Relaxed structures from a DFT study of a free-standing (101) film of 6 cation layers cut from tetragonal (P42/nmc) HfO2; indexed on a 3.6 × 3.6 × 5.2 Å cell, bare, doped with 1 La for Hf and 1 F for O per 45 Å² cell

They can include metastable forms, forms that only their symmetry keeps from distorting, and reference structures, such as a clean host or a free molecule. Many lattices were held, and may come from another functional. Learned potentials proposed many of the starting structures, and made any amorphous part.

A film (1 F, 23 Hf, 1 La and 47 O atoms), relaxed in r2SCAN+rVV10:
72
Lattice="7.1306 0 0 3.5653 6.2695 0 0 0 31.6" pbc="T T F"
O 6.608 5.943 6.989
O 7.13 0.274 7.086
O 1.998 3.458 7.208
O 5.354 3.433 7.618
Hf 1.91 1.082 7.868
Hf 7.366 4.345 7.948
Hf 3.584 4.591 7.997
Hf 5.677 1.414 8.199
O 8.92 5.668 8.66
O 3.637 1.612 8.786
O 7.447 2.289 8.756
O 4.9 5.857 9.141
O 3.122 3.956 9.888
O 7.122 4.521 9.967
O 5.665 1.411 10.27
Hf 9.039 5.486 10.819
O 1.832 1.541 10.923
Hf 3.8 2.291 10.898
Hf 7.261 2.637 11.002
Hf 5.58 5.701 11.099
O 3.877 0.26 11.647
O 5.365 3.676 11.578
O 3.607 5.862 11.775
O 8.472 3.945 12.062
O 6.677 1.97 12.861
O 3.56 2.523 12.935
O 5.64 5.71 13.246
Hf 5.453 3.511 13.76
Hf 0.23 0.318 13.889
O 8.941 5.842 13.888
Hf 3.664 0.647 13.978
Hf 9.137 3.725 14.052
O 1.783 1.713 14.562
O 3.854 4.543 14.599
O 7.16 3.904 14.716
O 4.9 1.97 15.026
O 3.093 0.01 15.839
O 7.122 0.533 15.913
O 9.188 3.743 16.203
Hf 1.875 1.537 16.76
O 5.369 3.882 16.814
Hf 7.344 4.606 16.82
Hf 3.655 4.929 16.944
Hf 5.54 1.775 17.006
O 7.388 2.575 17.536
O 8.877 6.018 17.488
O 3.586 1.962 17.697
O 4.886 6.252 18.007
O 3.106 4.329 18.813
O 7.099 4.802 18.874
O 5.613 1.802 19.187
Hf 8.976 5.882 19.621
O 1.754 1.912 19.729
Hf 3.717 2.615 19.874
Hf 7.199 3 19.91
Hf 5.505 6.012 19.999
O 3.782 0.553 20.423
O 5.243 3.972 20.521
O 7.069 0.145 20.653
O 8.583 4.402 20.951
O 7.155 2.64 21.908
O 3.299 2.603 21.957
O 5.526 6.085 22.112
Hf 7.233 0.644 22.664
Hf 8.798 3.739 22.861
O 5.344 1.15 22.983
La 5.249 3.718 23.033
Hf 3.398 0.827 23.197
O 3.23 5.002 23.332
O 7.377 5.02 23.624
O 1.493 1.753 23.755
F 3.849 2.298 24.611

A film (1 F, 23 Hf, 1 La and 47 O atoms), relaxed in r2SCAN+rVV10:
72
Lattice="7.1306 0 0 3.5653 6.2695 0 0 0 30.6" pbc="T T F"
O 3.561 0.279 6.995
O 7.126 0.278 7.002
O 5.347 3.703 7.182
O 8.918 3.703 7.182
Hf 3.567 4.649 7.815
Hf 7.132 4.652 7.816
Hf 1.79 1.43 7.914
Hf 5.354 1.43 7.914
O 3.569 2.326 8.499
O 7.134 2.334 8.486
O 5.351 5.818 8.719
O 8.906 5.818 8.719
O 3.565 4.452 9.879
O 7.13 4.451 9.884
O 1.78 1.664 10.116
O 5.357 1.664 10.117
Hf 3.569 2.56 10.716
Hf 7.134 2.565 10.707
Hf 5.351 5.661 10.769
Hf 8.916 5.661 10.769
O 3.567 0.28 11.335
O 7.133 0.265 11.361
O 5.341 3.772 11.599
O 8.92 3.772 11.599
O 3.567 2.372 12.805
O 7.131 2.379 12.786
O 5.358 5.897 13.071
O 8.907 5.898 13.07
Hf 7.132 0.506 13.647
Hf 3.567 0.5 13.658
Hf 5.353 3.616 13.675
Hf 8.911 3.615 13.675
O 3.566 4.499 14.236
O 7.132 4.471 14.273
O 1.763 1.741 14.535
O 5.369 1.741 14.535
O 3.566 0.331 15.706
O 7.132 0.333 15.742
O 5.33 3.866 15.984
O 8.933 3.865 15.986
Hf 3.566 4.729 16.549
Hf 1.771 1.566 16.6
Hf 5.361 1.565 16.601
Hf 7.132 4.721 16.606
O 7.13 2.488 17.129
O 3.567 2.422 17.208
O 5.404 5.965 17.471
O 8.858 5.966 17.473
O 3.565 4.614 18.587
O 7.132 4.562 18.701
O 1.73 1.78 18.902
O 5.401 1.779 18.906
Hf 3.566 2.711 19.4
Hf 5.344 5.798 19.541
Hf 8.918 5.798 19.546
Hf 7.131 2.688 19.552
O 3.564 0.48 20.132
O 7.133 0.32 20.265
O 5.256 3.888 20.305
O 9.006 3.885 20.305
O 3.568 2.607 21.473
O 7.13 2.69 21.574
O 5.635 5.706 22.033
O 8.632 5.71 22.02
Hf 3.567 0.814 22.358
Hf 5.294 3.661 22.389
Hf 8.967 3.661 22.389
La 7.132 0.547 22.853
O 3.565 4.433 23.233
O 1.998 1.809 23.322
O 5.134 1.808 23.325
F 7.137 4.05 23.605

A film (1 F, 23 Hf, 1 La and 47 O atoms), relaxed in r2SCAN+rVV10:
72
Lattice="7.1306 0 0 3.5653 6.2695 0 0 0 31" pbc="T T F"
O 7.628 5.987 7.005
O 7.105 0.32 7.102
O 5.105 3.502 7.224
O 8.881 3.477 7.634
Hf 5.195 1.128 7.884
Hf 6.867 4.389 7.963
Hf 3.52 4.636 8.014
Hf 1.427 1.459 8.217
O 5.315 5.713 8.676
O 3.468 1.656 8.804
O 6.787 2.336 8.773
O 9.336 5.903 9.157
O 3.985 4.001 9.905
O 7.113 4.569 9.982
O 1.439 1.457 10.286
Hf 5.197 5.532 10.835
O 5.275 1.587 10.943
Hf 3.303 2.338 10.918
Hf 6.973 2.686 11.017
Hf 8.652 5.747 11.114
O 8.871 3.723 11.591
O 3.226 0.308 11.664
O 3.498 5.908 11.791
O 5.768 3.994 12.082
O 7.565 2.018 12.875
O 3.546 2.574 12.954
O 8.595 5.756 13.258
Hf 8.783 3.559 13.777
Hf 6.873 0.367 13.89
O 5.295 5.892 13.906
Hf 3.443 0.695 13.998
Hf 5.105 3.777 14.079
O 5.325 1.759 14.57
O 3.249 4.599 14.625
O 7.082 3.946 14.739
O 2.215 2.021 15.046
O 4.028 0.047 15.853
O 7.118 0.601 15.92
O 5.051 3.793 16.223
Hf 5.248 1.578 16.765
O 8.878 3.923 16.86
Hf 6.896 4.665 16.874
Hf 3.449 5.002 16.94
Hf 1.551 1.818 17.019
O 5.354 6.072 17.51
O 6.842 2.63 17.569
O 3.528 1.981 17.694
O 5.802 0.037 18.038
O 4.022 4.38 18.792
O 7.152 4.897 18.911
O 1.51 1.837 19.195
Hf 5.25 5.925 19.675
O 5.339 1.932 19.784
Hf 3.38 2.691 19.759
Hf 7.026 3.051 19.955
Hf 8.797 6.095 20.094
O 8.995 4.031 20.505
O 3.311 0.635 20.617
O 7.172 0.111 20.706
O 5.664 4.373 20.904
O 3.688 2.87 21.789
O 7.253 2.721 21.907
O 8.636 5.905 22.272
Hf 9.051 3.838 22.687
Hf 3.619 1.053 22.808
Hf 5.412 3.892 22.884
O 5.831 5.853 23.139
La 7.24 0.719 23.277
O 3.579 4.614 23.585
O 5.187 1.979 23.749
O 2.08 2.083 23.673
F 7.35 4.013 23.995

A film (1 F, 23 Hf, 1 La and 47 O atoms), relaxed in r2SCAN+rVV10:
72
Lattice="7.1306 0 0 3.5653 6.2695 0 0 0 30.7" pbc="T T F"
O 3.594 0.291 7.013
O 7.156 0.291 7.02
O 5.376 3.714 7.201
O 8.946 3.719 7.197
Hf 3.595 4.662 7.83
Hf 7.161 4.664 7.836
Hf 1.815 1.439 7.929
Hf 5.382 1.444 7.933
O 3.594 2.338 8.513
O 7.166 2.348 8.503
O 5.381 5.832 8.735
O 8.936 5.83 8.739
O 3.601 4.465 9.893
O 7.151 4.463 9.906
O 1.81 1.672 10.135
O 5.385 1.683 10.129
Hf 3.595 2.576 10.723
Hf 7.166 2.574 10.732
Hf 5.383 5.673 10.787
Hf 8.946 5.672 10.788
O 3.604 0.296 11.357
O 7.16 0.278 11.369
O 5.366 3.778 11.622
O 8.948 3.788 11.612
O 3.561 2.394 12.816
O 7.176 2.39 12.808
O 5.395 5.91 13.083
O 8.938 5.895 13.097
Hf 3.604 0.528 13.667
Hf 7.165 0.512 13.67
Hf 5.382 3.636 13.69
Hf 8.971 3.616 13.697
O 3.619 4.504 14.279
O 7.169 4.473 14.307
O 5.36 1.771 14.527
O 1.79 1.739 14.572
O 7.061 0.344 15.715
O 3.594 0.356 15.724
O 5.377 3.837 16.047
O 8.995 3.843 16.003
Hf 7.195 4.735 16.529
Hf 1.874 1.61 16.639
Hf 5.453 1.574 16.601
Hf 3.621 4.766 16.656
O 7.213 2.49 17.227
O 3.667 2.374 17.317
O 8.92 5.937 17.424
O 5.249 6.014 17.399
O 7.126 4.65 18.608
O 3.411 4.483 18.774
O 5.568 1.653 18.946
O 1.837 1.949 19.062
Hf 7.204 2.863 19.526
Hf 8.818 5.723 19.497
Hf 3.795 2.562 19.594
La 5.245 5.876 19.788
O 3.784 0.58 20.445
O 5.481 3.601 20.57
O 8.322 4.166 20.717
O 10.223 6.153 20.846
F 7.627 1.998 21.519
O 3.295 2.792 21.579
O 5.38 5.916 22.225
Hf 3.453 0.927 22.588
Hf 5.182 3.812 22.631
Hf 6.794 0.321 22.755
Hf 8.778 3.692 22.751
O 5.325 1.812 23.024
O 8.499 5.757 22.964
O 6.925 3.812 23.458
O 3.494 4.641 23.472
O 2.11 1.903 23.687

A film (1 F, 23 Hf, 1 La and 47 O atoms), relaxed in r2SCAN+rVV10:
72
Lattice="7.1306 0 0 3.5653 6.2695 0 0 0 30.7" pbc="T T F"
O 3.647 0.307 7.012
O 7.182 0.307 7.016
O 5.417 3.743 7.19
O 8.984 3.722 7.204
Hf 3.638 4.678 7.831
Hf 7.195 4.681 7.831
Hf 5.422 1.437 7.922
Hf 1.854 1.479 7.936
O 3.645 2.355 8.509
O 7.193 2.361 8.507
O 8.976 5.841 8.743
O 5.418 5.854 8.727
O 3.635 4.479 9.894
O 7.193 4.48 9.899
O 1.852 1.706 10.124
O 5.423 1.679 10.142
Hf 3.645 2.59 10.724
Hf 7.196 2.592 10.732
Hf 5.427 5.68 10.773
Hf 8.985 5.702 10.797
O 3.626 0.306 11.363
O 7.221 0.294 11.368
O 5.411 3.802 11.614
O 8.977 3.8 11.614
O 3.647 2.405 12.809
O 7.158 2.4 12.815
O 5.439 5.889 13.104
O 8.983 5.963 13.076
Hf 3.632 0.541 13.689
Hf 7.227 0.519 13.661
Hf 9.018 3.62 13.67
Hf 5.43 3.666 13.707
O 3.62 4.524 14.257
O 7.261 4.496 14.291
O 1.847 1.76 14.513
O 5.367 1.784 14.591
O 7.24 0.359 15.719
O 3.51 0.334 15.775
O 9.045 3.786 16.009
O 5.43 4.062 15.963
Hf 7.29 4.687 16.541
Hf 5.442 1.496 16.605
Hf 1.876 1.647 16.628
Hf 3.661 4.776 16.637
O 3.743 2.471 17.191
O 7.135 2.493 17.154
O 8.972 5.873 17.326
O 5.206 6.191 17.696
O 7.009 4.571 18.63
O 1.86 2.368 18.801
O 3.699 4.542 18.77
O 5.453 1.679 18.893
Hf 3.757 2.606 19.475
Hf 7.144 2.669 19.505
Hf 5.411 5.619 19.642
La 8.921 5.667 19.704
O 3.375 0.631 20.26
O 0.319 0.534 20.416
O 5.406 3.756 20.461
O 8.127 3.735 20.932
O 3.381 2.834 21.537
F 6.292 2.053 21.826
O 5.509 5.728 22.07
O 8.772 6.003 22.221
Hf 3.434 0.982 22.427
Hf 7.302 0.359 22.506
Hf 5.205 3.669 22.693
Hf 8.775 3.853 22.776
O 1.55 1.74 23.168
O 3.521 4.762 23.381
O 6.988 4.036 23.561
O 4.513 2.041 23.688

A film (1 F, 23 Hf, 1 La and 47 O atoms), relaxed in r2SCAN+rVV10:
72
Lattice="7.1306 0 0 3.5653 6.2695 0 0 0 31" pbc="T T F"
O 7.656 5.993 6.984
O 7.135 0.322 7.08
O 5.137 3.51 7.199
O 8.911 3.483 7.612
Hf 5.225 1.13 7.862
Hf 6.898 4.395 7.943
Hf 3.552 4.64 7.991
Hf 1.457 1.464 8.193
O 6.817 2.339 8.749
O 5.345 5.719 8.656
O 3.498 1.665 8.778
O 9.361 5.905 9.134
O 4.016 4.008 9.883
O 7.141 4.57 9.963
O 1.471 1.462 10.263
Hf 5.227 5.536 10.817
O 5.304 1.592 10.915
Hf 3.335 2.345 10.888
Hf 7.005 2.687 10.997
Hf 8.684 5.751 11.094
O 3.26 0.316 11.636
O 8.902 3.727 11.571
O 3.525 5.915 11.765
O 5.794 3.992 12.06
O 7.593 2.024 12.857
O 3.58 2.584 12.926
O 8.623 5.763 13.245
Hf 8.816 3.565 13.756
O 5.328 5.889 13.849
Hf 6.909 0.367 13.878
Hf 3.461 0.709 13.958
Hf 5.131 3.783 14.051
O 5.355 1.764 14.559
O 3.283 4.595 14.605
O 7.109 3.957 14.718
O 2.242 2.032 15.018
O 3.972 0.09 15.833
O 7.217 0.577 15.88
O 5.087 3.807 16.218
Hf 5.233 1.615 16.736
O 8.907 3.908 16.834
Hf 6.944 4.653 16.81
Hf 1.595 1.772 17.002
Hf 3.482 4.996 16.972
O 6.898 2.6 17.529
O 5.384 6.005 17.57
O 3.528 2.056 17.708
O 5.778 0.054 17.836
O 7.141 4.777 18.879
O 3.799 4.511 19.014
O 1.498 1.729 19.206
O 5.315 2.064 19.618
Hf 5.442 5.823 19.756
Hf 3.358 2.62 19.899
Hf 7.043 2.99 19.876
La 9.01 5.973 20.11
O 3.31 0.676 20.748
O 8.81 3.68 20.872
O 5.98 4.332 21.04
O 4.051 6.258 21.127
F 6.71 2.154 21.899
O 3.86 2.899 21.892
O 8.905 6.04 22.533
Hf 3.7 1.049 22.908
Hf 9.102 3.92 22.945
Hf 0.369 0.428 23.049
Hf 5.512 3.807 23.072
O 5.782 5.873 23.274
O 1.833 1.927 23.358
O 7.366 3.951 23.785
O 3.657 4.756 23.776
O 5.025 2.03 24.016

A film (1 F, 23 Hf, 1 La and 47 O atoms), relaxed in r2SCAN+rVV10:
72
Lattice="7.1306 0 0 3.5653 6.2695 0 0 0 31.1" pbc="T T F"
O 4.227 6.062 7.002
O 9.009 4.069 7.186
O 5.327 3.46 7.394
O 3.744 0.152 7.458
Hf 7.198 4.285 7.964
Hf 1.858 0.923 8.118
Hf 3.588 4.532 8.075
Hf 5.266 1.505 8.189
O 7.286 2.128 8.17
O 3.388 2.353 8.706
O 5.548 5.429 9.138
O 9.498 6.014 9.143
O 7.804 4.066 9.883
O 5.393 2.097 10.171
O 1.66 1.408 10.323
O 3.676 4.34 10.473
Hf 3.443 2.337 10.864
Hf 8.966 5.374 11.028
Hf 7.155 2.48 11.113
Hf 5.163 5.683 11.124
O 3.63 0.166 11.395
O 6.936 0.408 11.715
O 6.093 4.057 11.923
O 8.991 3.45 12.057
O 4.215 2.306 12.729
O 7.133 2.372 13.273
O 4.984 5.629 13.411
O 9.08 5.56 13.562
Hf 5.388 3.535 13.79
La 3.533 0.481 14.056
Hf 7.032 0.528 14.13
Hf 8.652 3.617 14.184
F 3.538 3.745 14.697
O 6.923 4.408 14.854
O 1.714 1.75 15.022
O 5.445 1.692 15.071
O 3.856 6.206 16.037
O 8.869 4.222 16.334
O 3.557 0.322 16.51
O 5.117 3.774 16.686
Hf 1.643 1.319 17.085
Hf 6.949 4.564 17.05
Hf 5.118 1.706 17.155
O 7.094 2.384 17.277
Hf 3.419 4.709 17.351
O 3.218 2.526 17.794
O 5.28 5.824 18.15
O 9.278 6.249 18.195
O 7.491 4.333 19.032
O 5.25 2.343 19.315
O 1.442 1.753 19.48
O 3.513 4.573 19.504
Hf 3.295 2.553 19.992
Hf 8.736 5.641 20.082
O 3.465 0.442 20.194
Hf 5.069 5.978 20.194
Hf 6.951 2.77 20.26
O 6.771 0.572 20.816
O 8.867 3.769 21.113
O 5.727 4.294 21.189
O 3.942 2.414 21.951
O 1.659 0.369 22.312
O 8.55 5.987 22.343
O 7.073 2.594 22.414
Hf 6.753 0.584 22.895
Hf 5.279 3.68 23.087
Hf 8.629 3.923 23.132
Hf 3.384 0.915 23.223
O 3.506 4.831 23.475
O 6.866 4.804 23.875
O 5.298 1.735 24
O 2.243 2.32 24.098

A film (1 F, 23 Hf, 1 La and 47 O atoms), relaxed in r2SCAN+rVV10:
72
Lattice="7.1306 0 0 3.5653 6.2695 0 0 0 30.8" pbc="T T F"
O 3.573 0.249 7.038
O 7.146 0.25 7.016
O 5.375 3.682 7.205
O 8.922 3.655 7.217
Hf 3.583 4.623 7.849
Hf 7.147 4.616 7.842
Hf 1.807 1.415 7.943
Hf 5.369 1.389 7.936
O 3.599 2.315 8.506
O 7.136 2.283 8.541
O 5.347 5.783 8.745
O 8.944 5.791 8.741
O 3.546 4.422 9.921
O 7.179 4.427 9.896
O 1.82 1.642 10.133
O 5.349 1.601 10.167
Hf 3.591 2.538 10.748
Hf 7.142 2.528 10.745
Hf 5.366 5.647 10.779
Hf 8.935 5.639 10.805
O 3.563 0.206 11.435
O 7.175 0.256 11.37
O 8.905 3.726 11.645
O 5.38 3.762 11.576
O 7.05 2.322 12.823
O 3.636 2.353 12.804
O 8.976 5.892 13.085
O 5.325 5.814 13.155
Hf 3.582 0.434 13.709
Hf 7.155 0.482 13.727
Hf 5.387 3.624 13.656
Hf 8.954 3.605 13.687
O 7.196 4.488 14.176
O 3.568 4.413 14.389
O 1.789 1.711 14.465
O 5.316 1.723 14.547
O 3.673 0.241 15.837
O 6.988 0.274 15.886
O 5.452 3.852 15.926
O 8.924 3.972 16.224
Hf 5.322 1.614 16.526
Hf 3.7 4.626 16.716
La 1.796 1.567 16.805
Hf 7.127 4.654 16.893
O 6.848 2.5 17.522
O 3.815 2.618 17.481
F 8.73 6.164 17.723
O 5.418 5.635 17.765
O 3.325 4.743 18.836
O 7.548 4.435 18.907
O 1.778 1.782 19.288
O 5.171 1.599 19.441
Hf 6.928 2.605 19.704
Hf 3.535 2.815 19.787
Hf 5.139 5.843 19.828
Hf 8.845 5.775 19.987
O 5.305 3.919 20.409
O 7.071 0.525 20.481
O 3.381 0.053 20.579
O 9.279 3.958 20.908
O 7.107 2.733 21.742
O 3.906 2.292 21.798
O 5.075 5.821 22.156
O 8.894 6.085 22.193
Hf 3.312 0.446 22.606
Hf 7.054 0.938 22.672
Hf 5.22 3.653 22.747
Hf 8.852 3.817 22.86
O 1.778 1.774 23.395
O 7.072 4.754 23.43
O 3.489 4.289 23.614
O 5.764 2.006 23.784

A film (1 F, 23 Hf, 1 La and 47 O atoms), relaxed in r2SCAN+rVV10:
72
Lattice="7.1306 0 0 3.5653 6.2695 0 0 0 31.1" pbc="T T F"
O 6.462 6.069 7.008
O 8.81 4.076 7.192
O 5.361 3.467 7.401
O 6.944 0.16 7.463
Hf 3.491 4.292 7.97
Hf 1.7 0.93 8.123
Hf 7.101 4.539 8.081
Hf 5.423 1.512 8.195
O 3.403 2.135 8.18
O 7.301 2.36 8.71
O 5.14 5.435 9.143
O 8.321 6.021 9.149
O 2.884 4.075 9.888
O 5.297 2.102 10.177
O 1.898 1.415 10.326
O 7.014 4.348 10.477
Hf 7.248 2.344 10.867
Hf 8.853 5.381 11.035
Hf 3.534 2.488 11.115
Hf 5.526 5.69 11.128
O 7.06 0.174 11.4
O 3.751 0.415 11.718
O 4.598 4.062 11.925
O 8.829 3.456 12.059
O 6.48 2.316 12.734
O 3.557 2.379 13.275
O 5.705 5.636 13.413
O 8.741 5.568 13.557
Hf 5.302 3.542 13.793
Hf 3.658 0.534 14.129
La 7.157 0.488 14.057
Hf 9.167 3.624 14.184
F 7.152 3.761 14.698
O 3.766 4.416 14.854
O 1.843 1.76 15.023
O 5.245 1.698 15.071
O 6.832 6.215 16.036
O 8.952 4.235 16.333
O 7.133 0.331 16.512
O 5.574 3.783 16.683
Hf 3.742 4.573 17.049
Hf 1.918 1.327 17.085
Hf 5.573 1.716 17.154
O 3.596 2.394 17.275
Hf 7.271 4.718 17.349
O 7.474 2.536 17.792
O 5.411 5.83 18.149
O 8.54 6.26 18.193
O 3.198 4.342 19.029
O 5.442 2.354 19.312
O 2.12 1.761 19.476
O 7.179 4.583 19.503
Hf 7.398 2.563 19.989
Hf 9.086 5.65 20.079
O 7.227 0.452 20.19
Hf 5.624 5.988 20.192
Hf 3.741 2.78 20.257
O 3.922 0.583 20.813
O 8.955 3.777 21.111
O 4.963 4.305 21.185
O 6.748 2.423 21.947
O 1.903 0.38 22.308
O 9.273 5.997 22.339
O 3.619 2.604 22.412
Hf 3.94 0.594 22.891
Hf 5.414 3.69 23.084
Hf 9.195 3.934 23.128
Hf 7.308 0.925 23.219
O 7.186 4.842 23.471
O 3.828 4.815 23.872
O 5.395 1.744 23.997
O 8.447 2.331 24.092

A film (1 F, 23 Hf, 1 La and 47 O atoms), relaxed in r2SCAN+rVV10:
72
Lattice="7.1306 0 0 3.5653 6.2695 0 0 0 30.7" pbc="T T F"
O 3.707 0.241 7.022
O 7.069 0.324 7.239
O 5.235 3.922 7.19
O 8.857 3.668 7.308
Hf 3.492 4.627 7.883
Hf 5.214 1.294 8.021
Hf 6.996 4.711 7.982
Hf 1.59 1.601 8.095
O 6.922 2.491 8.548
O 3.526 2.339 8.608
O 8.784 5.741 8.877
O 5.463 5.937 8.893
O 3.596 4.521 9.945
O 1.623 1.911 10.152
O 7.051 4.44 10.203
O 5.295 1.599 10.26
Hf 3.474 2.601 10.842
Hf 6.97 2.533 10.869
Hf 5.253 5.485 10.918
Hf 8.947 5.668 10.919
F 3.427 0.403 11.023
O 7.163 0.325 11.435
O 5.088 3.653 11.814
O 9.154 3.864 11.767
O 3.251 2.094 12.857
O 7.136 2.69 12.933
O 8.61 5.982 12.986
O 5.653 5.738 13.109
Hf 8.976 3.552 13.798
La 7.134 0.49 13.9
Hf 5.535 3.734 13.996
Hf 3.568 0.541 14.095
O 3.584 4.389 14.384
O 7.311 4.496 14.728
O 5.244 1.815 14.824
O 1.843 1.797 14.897
O 3.555 0.377 16.13
O 7.14 0.345 16.24
O 5.365 4.002 16.221
O 9.018 3.844 16.509
Hf 1.825 1.632 17.002
Hf 5.388 1.558 16.961
Hf 3.63 4.734 17.027
Hf 7.204 4.734 16.99
O 7.108 2.542 17.509
O 3.672 2.47 17.613
O 5.439 5.981 17.892
O 8.848 6.003 17.866
O 3.576 4.618 19.061
O 7.191 4.578 19.102
O 1.8 1.876 19.24
O 5.418 1.794 19.33
Hf 3.613 2.696 19.889
Hf 7.167 2.701 19.902
Hf 5.396 5.792 19.945
Hf 8.943 5.809 19.95
O 3.579 0.471 20.524
O 7.197 0.424 20.562
O 5.355 3.909 20.763
O 8.985 3.906 20.799
O 7.15 2.556 21.94
O 3.63 2.544 21.953
O 8.937 6.056 22.145
O 5.406 6.009 22.19
Hf 7.175 0.654 22.742
Hf 3.602 0.676 22.756
Hf 5.39 3.71 22.842
Hf 8.951 3.721 22.851
O 3.594 4.678 23.473
O 7.183 4.651 23.491
O 1.817 1.814 23.646
O 5.397 1.815 23.678

A film (1 F, 23 Hf, 1 La and 47 O atoms), relaxed in r2SCAN+rVV10:
72
Lattice="7.1306 0 0 3.5653 6.2695 0 0 0 30.7" pbc="T T F"
O 4.07 0.042 6.987
O 5.312 4.093 7.182
O 7.173 0.322 7.415
O 8.843 3.62 7.373
Hf 3.525 4.518 7.935
Hf 7.049 4.701 8.03
Hf 5.287 1.154 8.121
Hf 1.555 1.661 8.2
O 3.566 2.275 8.502
O 6.871 2.53 8.68
O 5.75 6.098 8.982
O 8.946 5.657 9.085
O 3.975 4.359 9.87
O 1.641 1.997 10.254
O 7.114 4.495 10.332
O 5.247 1.593 10.375
Hf 6.929 2.566 10.929
Hf 5.311 5.612 10.923
Hf 3.509 2.631 10.972
Hf 8.681 5.799 11.112
O 7.115 0.288 11.514
O 3.354 0.496 11.583
O 9.282 3.978 11.818
O 5.208 3.765 11.914
O 7.195 2.684 12.975
O 3.555 2.45 13.137
O 8.606 5.792 13.348
O 5.59 5.683 13.571
Hf 8.939 3.668 13.833
La 7.135 0.511 13.999
Hf 3.527 0.682 14.096
Hf 5.421 3.672 14.053
O 3.481 4.419 14.828
O 5.267 1.763 14.97
O 1.872 1.89 14.991
O 7.284 4.136 15.013
O 3.464 0.281 16.114
O 7.198 0.375 16.358
O 5.328 3.82 16.472
F 9.006 3.763 16.811
Hf 1.819 1.495 17.064
Hf 5.403 1.574 17.059
Hf 7.09 4.717 17.054
Hf 3.686 4.768 17.057
O 7.153 2.498 17.633
O 3.613 2.343 17.696
O 5.43 5.87 17.935
O 8.823 5.944 17.869
O 3.559 4.549 19.098
O 7.163 4.535 19.183
O 1.782 1.729 19.334
O 5.411 1.73 19.377
Hf 3.589 2.625 19.931
Hf 7.169 2.637 19.942
Hf 5.384 5.723 20.049
Hf 8.926 5.732 19.977
O 7.162 0.332 20.628
O 3.583 0.401 20.586
O 5.324 3.827 20.824
O 8.972 3.82 20.822
O 3.595 2.468 22.007
O 7.141 2.476 21.988
O 5.395 5.938 22.227
O 8.916 5.945 22.202
Hf 3.599 0.603 22.806
Hf 7.149 0.572 22.791
Hf 5.373 3.629 22.895
Hf 8.932 3.634 22.889
O 3.586 4.599 23.52
O 7.156 4.56 23.545
O 1.793 1.731 23.701
O 5.376 1.72 23.713
